Relaxed surfaces of LaFe4P2 (P42/mnm)

Miller indices refer to the conventional cell with roughly a = 7.6 Å, c = 3.7 Å. A slab's termination, or an adsorbate's site, needn't be the most stable one. Unless it was free, the lattice is the bulk crystal's, which may come from another functional.

A (110) slab (16 Fe, 4 La and 8 P atoms, net moment 42.1 μB), relaxed in r2SCAN with the first 12 atoms held:
28
Lattice="3.6546 0 0 0 10.6975 0 0 0 24.9172" pbc="T T F"
Fe 0 3.063 10.328
Fe 0 7.635 10.328
La 0 0 11.748
P 1.827 2.343 11.748
La 1.827 5.349 11.748
P 1.827 8.355 11.748
Fe 0 3.063 13.169
Fe 0 7.635 13.169
Fe 1.827 1.42 14.035
Fe 1.827 9.277 14.035
P 0 5.349 14.091
P 0 0 14.754
Fe 0 2.301 8.103
Fe 0 8.396 8.103
P 0 0 8.599
Fe 1.827 3.897 8.788
Fe 1.827 6.8 8.788
P 0 5.349 9.259
Fe 1.827 1.349 9.47
Fe 1.827 9.349 9.47
Fe 1.827 3.981 14.765
Fe 1.827 6.716 14.765
Fe 0 2.253 15.663
Fe 0 8.445 15.663
P 1.827 2.983 16.943
P 1.827 7.715 16.943
La 1.827 0 17.033
La 0 5.349 17.081

A (211) slab (40 Fe, 10 La and 20 P atoms, net moment 107.2 μB), relaxed in r2SCAN:
70
Lattice="8.4009 0 0 -3.1797 10.0266 0 0 0 27.1362" pbc="T T F"
P 4.499 1.521 7.894
Fe 2.595 9.59 8.105
P 0.298 1.246 8.182
Fe 3.782 7.405 8.318
La -0.646 9.338 8.306
La 5.303 4.297 8.414
Fe 2.378 2.548 8.486
Fe 0.123 3.506 8.808
Fe 2 5.099 8.758
P 1.58 7.462 8.779
Fe 6.613 1.536 9.244
Fe -0.343 6.114 9.174
P 5.932 7.133 9.2
Fe 4.729 9.289 9.472
Fe 4.221 1.553 10.26
P 3.046 3.688 10.413
Fe 2.306 9.334 10.439
P 7.086 3.373 10.676
Fe 0.806 4.673 10.872
La 1.042 1.471 11.092
Fe -1.687 5.701 11.141
La 3.642 6.5 11.095
Fe 0.516 7.303 11.094
Fe -1.884 8.249 11.276
P 0.115 9.63 11.364
Fe 4.993 3.598 11.747
P 4.371 9.288 11.843
Fe 6.291 1.357 11.876
Fe 3.889 1.466 12.839
Fe 2.601 3.768 12.793
P 1.353 5.833 12.885
P 5.517 5.473 13.186
Fe -0.826 6.837 13.255
Fe -1.106 9.422 13.484
La -0.569 3.626 13.568
La 2.042 8.64 13.568
Fe 5.189 7.858 13.652
Fe 8.089 0.416 13.881
P 1.746 1.78 13.95
P 5.91 1.42 14.251
Fe 4.662 3.485 14.343
Fe 3.373 5.786 14.298
Fe 0.972 5.896 15.26
P -0.288 7.992 15.293
Fe 2.27 3.655 15.389
P 3.968 7.65 15.772
Fe -2.434 9.031 15.86
La 3.621 0.753 16.041
Fe 0.549 1.552 15.995
La 6.221 5.782 16.044
Fe 3.567 9.977 16.042
Fe 6.456 2.58 16.264
P 0.176 3.88 16.46
P 4.217 3.565 16.723
Fe 1.777 7.945 16.697
Fe 3.042 5.7 16.876
Fe -0.646 7.99 17.664
P 1.331 0.12 17.936
Fe 0.649 5.717 17.893
Fe 7.606 1.139 17.963
Fe 7.14 3.747 18.328
Fe 5.263 2.154 18.378
P 2.503 9.817 18.357
La 1.96 2.956 18.722
Fe 4.885 4.705 18.651
La 4.729 7.942 18.831
Fe 0.301 9.874 18.818
P -1.436 6.007 18.954
Fe 1.488 7.69 19.031
P 2.764 5.732 19.243

A (100) slab (16 Fe, 4 La and 8 P atoms, net moment 42.6 μB), relaxed in r2SCAN:
28
Lattice="3.6546 0 0 0 7.5643 0 0 0 30.2999" pbc="T T F"
P 1.827 5.471 7.979
Fe 0 4.208 8.219
Fe 1.827 2.948 9.123
La 0 7.512 9.237
Fe 1.827 5.072 10.271
Fe 0 3.228 10.718
P 1.827 1.636 11.055
P 0 5.534 11.661
Fe 1.827 7.01 12.032
Fe 0 1.18 12.588
La 1.827 3.801 13.257
Fe 0 6.44 13.892
Fe 1.827 0.595 14.403
P 0 2.105 14.879
P 1.827 5.887 15.421
Fe 0 4.377 15.897
Fe 1.827 2.658 16.408
La 0 0.019 17.042
Fe 1.827 4.962 17.712
Fe 0 3.228 18.268
P 1.827 1.752 18.638
P 0 5.418 19.244
Fe 1.827 7.01 19.582
Fe 0 1.29 20.029
La 1.827 3.73 21.063
Fe 0 6.731 21.177
Fe 1.827 0.426 22.081
P 0 1.689 22.321

A (221) slab (40 Fe, 10 La and 20 P atoms, net moment 107.3 μB), relaxed in r2SCAN with the first 23 atoms held:
70
Lattice="10.5187 0 0 5.079 9.2112 0 0 0 26.1637" pbc="T T F"
Fe 7.144 1.564 11.124
Fe 4.819 5.501 11.124
Fe 8.809 3.552 11.371
Fe 7.364 5.998 11.371
P 6.451 3.809 11.869
La 10.519 6.212 12.136
P 14.587 8.614 12.404
Fe 13.673 6.425 12.902
Fe 12.229 8.871 12.902
Fe 8.814 1.649 13.148
Fe 5.7 6.923 13.148
La 1.45 0.856 13.216
P 10.44 3.445 13.216
P 8.058 7.479 13.216
Fe 4.605 0.064 13.283
Fe 2.28 4.001 13.283
Fe 6.269 2.053 13.529
Fe 4.825 4.499 13.529
P 3.911 2.31 14.027
La 7.979 4.712 14.295
P 12.047 7.114 14.562
Fe 11.134 4.926 15.061
Fe 9.689 7.372 15.061
La 0.156 0.092 7.845
P 4.062 2.399 8.047
La 6.546 3.866 8.695
Fe 3.213 0.346 8.808
P 8.076 1.266 8.825
Fe 1.855 2.647 8.808
P 5.008 6.461 8.825
Fe 5.65 0.752 8.991
Fe 3.386 4.585 8.991
Fe 9.689 2.964 9.214
Fe 7.274 7.054 9.214
Fe 11.33 4.865 9.356
Fe 9.731 7.573 9.356
P 8.997 5.313 9.484
La 13.004 7.679 9.843
P 1.462 0.863 10.29
Fe 9.647 1.073 10.735
Fe 5.598 7.93 10.735
La 4.013 2.37 11.092
Fe 11.39 3.112 11.071
P 12.981 4.974 11.111
Fe 8.224 8.471 11.071
P 10.624 8.965 11.111
Fe 6.261 0.11 15.316
P 7.827 1.953 15.318
Fe 3.12 5.43 15.316
P 5.489 5.912 15.318
La 14.478 8.55 15.342
Fe 10.245 2.447 15.377
Fe 7.09 7.79 15.377
Fe 3.753 0.622 15.715
Fe 2.357 2.987 15.715
P 1.444 0.853 16.201
La 5.391 3.184 16.709
P 9.464 5.589 16.99
Fe 8.723 3.339 17.078
Fe 7.136 6.026 17.078
Fe 11.191 3.906 17.208
Fe 8.824 7.914 17.208
Fe 7.758 0.913 17.406
Fe 4.545 6.353 17.406
P 5.395 0.354 17.512
P 2.915 4.554 17.512
Fe 10.157 1.411 17.625
Fe 6.14 8.213 17.625
La 11.929 7.045 17.848
P 14.427 8.52 18.372

A (201) slab (32 Fe, 8 La and 16 P atoms, net moment 85.8 μB), relaxed in r2SCAN:
56
Lattice="7.5643 0 0 0 10.5187 0 0 0 25.8527" pbc="T T F"
La 3.75 6.557 8.141
Fe 4.743 1.83 8.231
P 5.414 4.11 8.16
Fe 4.309 9.836 8.186
P 2.097 9.05 8.444
Fe 2.68 0.784 9.013
Fe 3.272 3.523 9.138
Fe 6.894 5.793 9.225
P 6.049 0.103 9.395
La 0.095 2.552 9.416
Fe 6.381 8.279 9.359
P 1.621 5.111 9.602
Fe 1.159 7.428 10.033
Fe 0.667 9.916 10.072
Fe 5.054 4.245 10.547
Fe 4.429 1.65 10.593
P 5.332 6.622 10.728
La 3.759 9.072 10.999
P 2.047 1.041 11.22
Fe 3.132 5.871 11.34
Fe 2.595 3.353 11.417
Fe 6.922 8.168 11.743
Fe 6.477 0.185 11.821
P 6.003 2.581 12.074
La 0.048 5.083 12.208
P 1.659 7.563 12.424
Fe 1.116 9.959 12.76
Fe 0.631 1.993 12.859
Fe 4.413 4.176 12.994
Fe 4.898 6.728 13.093
P 5.441 9.124 13.429
La 3.83 1.086 13.645
P 2.221 3.587 13.779
Fe 2.695 5.983 14.032
Fe 3.14 8.519 14.109
Fe 6.378 2.815 14.436
Fe 6.914 0.297 14.513
P 5.829 5.127 14.633
La 7.541 7.615 14.854
P 1.55 10.065 15.125
Fe 1.271 1.924 15.306
Fe 0.647 4.518 15.26
Fe 4.449 6.771 15.781
Fe 4.941 9.259 15.82
P 5.403 1.057 16.25
La 3.877 3.616 16.437
P 2.267 6.065 16.458
Fe 2.599 8.408 16.493
Fe 3.112 0.375 16.627
Fe 7.054 2.646 16.715
Fe 6.462 5.385 16.839
P 5.879 7.637 17.409
Fe 0.96 4.338 17.622
P 1.632 2.059 17.693
Fe 0.526 6.851 17.666
La 7.532 10.13 17.712

A (110) slab (32 Fe, 8 La and 16 P atoms, net moment 86.6 μB), relaxed in r2SCAN:
56
Lattice="7.3092 0 0 0 10.6975 0 0 0 26.3375" pbc="T T F"
La 1.679 0 7.855
La 0.113 5.349 7.891
P 1.759 2.966 7.961
P 1.759 7.731 7.961
Fe 3.559 2.296 9.323
Fe 3.559 8.401 9.323
Fe 0.108 2.338 9.558
Fe 0.108 8.359 9.558
P 3.697 0 9.932
P 7.254 0 10.099
Fe 1.955 3.996 10.118
Fe 1.955 6.701 10.118
Fe 5.43 3.919 10.17
Fe 5.43 6.778 10.17
Fe 5.394 1.407 10.844
P 0.03 5.349 10.758
P 3.696 5.349 10.841
Fe 5.394 9.29 10.844
Fe 1.911 1.39 10.911
Fe 1.911 9.308 10.911
Fe 3.678 3.081 11.81
Fe 7.266 3.1 11.78
Fe 3.678 7.617 11.81
Fe 7.266 7.597 11.78
La 7.304 0 13.14
P 1.811 2.329 13.135
La 1.849 5.349 13.146
P 1.811 8.369 13.135
La 3.649 0 13.197
P 5.466 2.329 13.202
La 5.503 5.349 13.192
P 5.466 8.369 13.202
Fe 0.024 3.081 14.527
Fe 0.024 7.617 14.527
Fe 3.611 3.1 14.558
Fe 3.611 7.597 14.558
Fe 5.566 1.39 15.426
Fe 5.566 9.308 15.426
Fe 1.739 1.407 15.494
P 0.041 5.349 15.496
Fe 1.739 9.29 15.494
P 3.685 5.349 15.58
P 3.599 0 16.238
Fe 1.775 3.919 16.167
Fe 5.61 3.996 16.219
Fe 5.61 6.701 16.219
Fe 1.775 6.778 16.167
P 0.043 0 16.406
Fe 3.762 2.338 16.78
Fe 3.762 8.359 16.78
Fe 7.214 2.296 17.015
Fe 7.214 8.401 17.015
P 5.413 2.966 18.377
La 3.768 5.349 18.446
P 5.413 7.731 18.377
La 5.333 0 18.483
